Relaxed structures from a DFT study of these cases:
- Mo in place of one Si atom in the top plane of the Si-terminated hexagonal MoSi2(10-11) surface
- Mo in place of one Si atom 0.6 Å below the Si-terminated hexagonal MoSi2(10-11) surface
- Mo in place of one Si atom 2.7 Å below the Si-terminated hexagonal MoSi2(10-11) surface
- Mo in place of one Si atom 4.5 Å below the Si-terminated hexagonal MoSi2(10-11) surface

They can include metastable forms, forms that only their symmetry keeps from distorting, and reference structures, such as a clean host or a free molecule. Many lattices were held, and may come from another functional. Learned potentials proposed many of the starting structures, and made any amorphous part.

A slab (19 Mo and 39 Si atoms), relaxed in rev-vdW-DF2 with the first 18 atoms held:
58
Lattice="8.0505 0 0 -2.6412 8.8361 0 0 0 23.8" pbc="T T F"
Si 4.406 2.539 5.5
Si 6.859 3.272 5.518
Si 3.085 6.957 5.5
Si 5.538 7.69 5.518
Si 1.932 0.578 6.096
Si 0.611 4.996 6.096
Mo 4.406 0.114 6.648
Si 6.879 0.835 6.639
Mo 3.085 4.532 6.648
Si 5.559 5.253 6.639
Mo 0.622 2.592 7.217
Mo -0.699 7.01 7.217
Si 3.085 2.107 7.795
Mo 5.548 2.862 7.786
Si 1.764 6.525 7.795
Mo 4.228 7.28 7.786
Si 0.632 0.189 8.338
Si -0.689 4.607 8.338
Si 5.498 0.479 8.888
Si 1.747 4.177 8.875
Si 4.181 4.897 8.895
Si 0.427 8.593 8.869
Si 7.31 2.183 9.502
Si 5.989 6.602 9.502
Si 4.204 2.444 10.043
Si 2.885 6.862 10.047
Mo 1.732 1.726 10.075
Mo 0.406 6.134 10.068
Mo 5.985 4.202 10.626
Mo 4.658 8.623 10.608
Mo 4.181 0.031 11.169
Si 0.405 3.703 11.221
Mo 2.859 4.478 11.201
Si -0.919 8.129 11.205
Si 5.944 1.758 11.729
Si 4.652 6.195 11.749
Si 0.325 1.331 12.333
Si -0.973 5.785 12.314
Si 2.795 2.117 12.376
Si 1.535 6.512 12.386
Si 4.593 3.823 13.046
Si 3.306 8.269 13.03
Mo 7.047 3.312 13.403
Mo -2.296 7.738 13.366
Si 0.155 8.482 13.501
Si 1.538 4.101 13.558
Mo 4.579 1.366 14.005
Mo 3.392 5.813 14.134
Mo 1.41 1.696 14.535
Mo 0.135 6.066 14.517
Si 5.83 5.344 14.82
Si 7.043 0.991 15.005
Si 1.904 7.804 15.149
Si 3.21 3.36 15.274
Mo -0.063 3.573 15.688
Si -1.151 8.054 15.714
Si 5.64 2.846 15.838
Si 4.545 7.537 15.757

A slab (19 Mo and 39 Si atoms), relaxed in rev-vdW-DF2 with the first 18 atoms held:
58
Lattice="8.0505 0 0 -2.6412 8.8361 0 0 0 23.8" pbc="T T F"
Si 4.406 2.539 5.5
Si 6.859 3.272 5.518
Si 3.085 6.957 5.5
Si 5.538 7.69 5.518
Si 1.932 0.578 6.096
Si 0.611 4.996 6.096
Mo 4.406 0.114 6.648
Si 6.879 0.835 6.639
Mo 3.085 4.532 6.648
Si 5.559 5.253 6.639
Mo 0.622 2.592 7.217
Mo -0.699 7.01 7.217
Si 3.085 2.107 7.795
Mo 5.548 2.862 7.786
Si 1.764 6.525 7.795
Mo 4.228 7.28 7.786
Si 0.632 0.189 8.338
Si -0.689 4.607 8.338
Si 5.498 0.482 8.895
Si 1.748 4.171 8.875
Si 4.18 4.898 8.895
Si 0.427 8.593 8.873
Si 7.311 2.187 9.505
Si 5.992 6.601 9.5
Si 4.21 2.444 10.045
Si 2.884 6.86 10.048
Mo 1.728 1.718 10.069
Mo 0.412 6.132 10.076
Mo 5.986 4.213 10.607
Mo 4.657 8.627 10.604
Mo 4.186 0.048 11.184
Si 0.401 3.712 11.233
Mo 2.867 4.459 11.195
Si -0.917 8.124 11.211
Si 5.961 1.794 11.741
Si 4.648 6.194 11.741
Si 0.339 1.338 12.333
Si -0.983 5.763 12.342
Si 2.808 2.101 12.37
Si 1.47 6.517 12.392
Si 3.279 8.261 13.024
Si 4.573 3.803 13.076
Mo -0.979 3.316 13.399
Mo -2.314 7.753 13.358
Si 0.159 8.478 13.527
Si 1.517 4.058 13.577
Mo 3.311 5.809 14.014
Mo 4.581 1.41 14.072
Mo 1.487 1.688 14.554
Mo 0.095 6.073 14.562
Si 7.098 0.968 14.787
Si 5.73 5.29 14.826
Si 1.931 7.788 15.174
Mo 3.277 3.402 15.43
Si 4.491 7.459 15.708
Si -1.203 8.059 15.73
Si 5.808 3 15.811
Si 0.2 3.64 15.774

A slab (19 Mo and 39 Si atoms), relaxed in rev-vdW-DF2 with the first 18 atoms held:
58
Lattice="8.0505 0 0 -2.6412 8.8361 0 0 0 23.8" pbc="T T F"
Si 4.406 2.539 5.5
Si 6.859 3.272 5.518
Si 3.085 6.957 5.5
Si 5.538 7.69 5.518
Si 1.932 0.578 6.096
Si 0.611 4.996 6.096
Mo 4.406 0.114 6.648
Si 6.879 0.835 6.639
Mo 3.085 4.532 6.648
Si 5.559 5.253 6.639
Mo 0.622 2.592 7.217
Mo -0.699 7.01 7.217
Si 3.085 2.107 7.795
Mo 5.548 2.862 7.786
Si 1.764 6.525 7.795
Mo 4.228 7.28 7.786
Si 0.632 0.189 8.338
Si -0.689 4.607 8.338
Si 5.495 0.474 8.887
Si 1.747 4.172 8.871
Si 4.18 4.894 8.894
Si 0.422 8.6 8.855
Si 7.304 2.182 9.511
Si 5.985 6.598 9.51
Si 4.203 2.441 10.044
Mo 1.718 1.714 10.065
Mo 0.412 6.138 10.077
Si 2.88 6.854 10.056
Mo 5.981 4.208 10.627
Mo 4.647 8.613 10.645
Mo 4.141 0.055 11.15
Si 0.404 3.697 11.22
Mo 2.867 4.442 11.18
Si -0.908 8.124 11.217
Si 5.966 1.773 11.742
Si 4.627 6.226 11.77
Si -0.949 5.767 12.338
Si 0.351 1.328 12.37
Si 2.824 2.1 12.38
Si 1.505 6.524 12.388
Si 4.631 3.841 13.013
Mo 3.372 8.287 13.104
Mo -0.963 3.315 13.403
Mo -2.195 7.757 13.418
Si 1.497 4.058 13.52
Si 0.269 8.483 13.513
Mo 3.296 5.787 14.047
Mo 4.658 1.417 14.131
Mo 1.508 1.658 14.554
Mo 0.129 6.064 14.569
Si 5.798 5.332 14.839
Si 7.169 1.032 14.927
Si 3.261 3.396 15.18
Si 1.885 7.781 15.282
Si 4.425 7.523 15.682
Si -1.122 8.081 15.744
Si 5.891 3.097 15.805
Si 0.203 3.627 15.768

A slab (19 Mo and 39 Si atoms), relaxed in rev-vdW-DF2 with the first 18 atoms held:
58
Lattice="8.0505 0 0 -2.6412 8.8361 0 0 0 23.8" pbc="T T F"
Si 4.406 2.539 5.5
Si 6.859 3.272 5.518
Si 3.085 6.957 5.5
Si 5.538 7.69 5.518
Si 1.932 0.578 6.096
Si 0.611 4.996 6.096
Mo 4.406 0.114 6.648
Si 6.879 0.835 6.639
Mo 3.085 4.532 6.648
Si 5.559 5.253 6.639
Mo 0.622 2.592 7.217
Mo -0.699 7.01 7.217
Si 3.085 2.107 7.795
Mo 5.548 2.862 7.786
Si 1.764 6.525 7.795
Mo 4.228 7.28 7.786
Si 0.632 0.189 8.338
Si -0.689 4.607 8.338
Si 5.511 0.474 8.894
Si 1.761 4.169 8.886
Si 4.174 4.915 8.888
Si 0.444 8.598 8.863
Si 7.314 2.168 9.486
Si 5.993 6.612 9.491
Mo 1.757 1.722 10.086
Si 4.235 2.425 10.054
Mo 0.424 6.135 10.083
Si 2.911 6.875 10.052
Mo 5.948 4.215 10.569
Mo 4.675 8.623 10.622
Mo 4.195 0.037 11.193
Mo 0.442 3.758 11.215
Mo 2.943 4.5 11.23
Si -0.894 8.113 11.232
Si 6.003 1.766 11.746
Si 4.697 6.215 11.74
Si 0.373 1.321 12.363
Si 2.819 2.096 12.417
Si -0.942 5.753 12.361
Si 1.535 6.489 12.419
Si 3.316 8.24 13.032
Si 4.626 3.819 13.052
Mo -0.962 3.315 13.392
Mo -2.276 7.728 13.396
Si 1.535 4.06 13.603
Si 0.197 8.468 13.552
Mo 4.665 1.37 14.076
Mo 3.356 5.796 14.09
Mo 1.484 1.618 14.573
Mo 0.162 6.072 14.582
Si 7.131 0.902 14.818
Si 5.816 5.358 14.819
Si 3.294 3.34 15.204
Si 1.962 7.773 15.185
Si 5.869 3.059 15.747
Si 0.186 3.597 15.782
Si 4.55 7.485 15.775
Si -1.137 8.018 15.776
